Relaxed structures from a DFT study of the gas-phase ligand exchange AlCl3 + AlI3 → AlCl2I + AlClI2

They can include metastable forms and fragments. Learned potentials proposed many of the starting structures.

A free molecule (1 Al and 3 I atoms, singlet), relaxed in ωB97X-D3(BJ):
4
pbc="F F F"
Al -0.001 0.004 0
I 0.546 -0.654 2.27
I -2.227 -0.407 -0.875
I 1.682 1.057 -1.394

The products' complex (2 Al, 3 Cl and 3 I atoms, singlet), relaxed in ωB97X-D3(BJ):
8
pbc="F F F"
Al 0.362 1.273 -0.876
Cl 1.585 -0.112 0.42
Cl -1.565 0.499 0.007
Cl 0.659 3.231 -0.252
Al -0.35 -1.164 0.951
I -0.666 -1.161 3.36
I -0.561 -3.165 -0.411
I 0.536 0.597 -3.199

An intermediate (2 Al, 3 Cl and 3 I atoms, singlet), relaxed in ωB97X-D3(BJ):
8
pbc="F F F"
Al -1.602 0.224 -0.35
Cl 0.061 1.535 0.42
Cl -3.256 0.433 0.891
Cl -1.748 0.478 -2.406
Al 1.524 -0.202 0.39
I 2.794 -0.107 -1.683
I 2.587 -0.375 2.574
I -0.359 -1.986 0.163
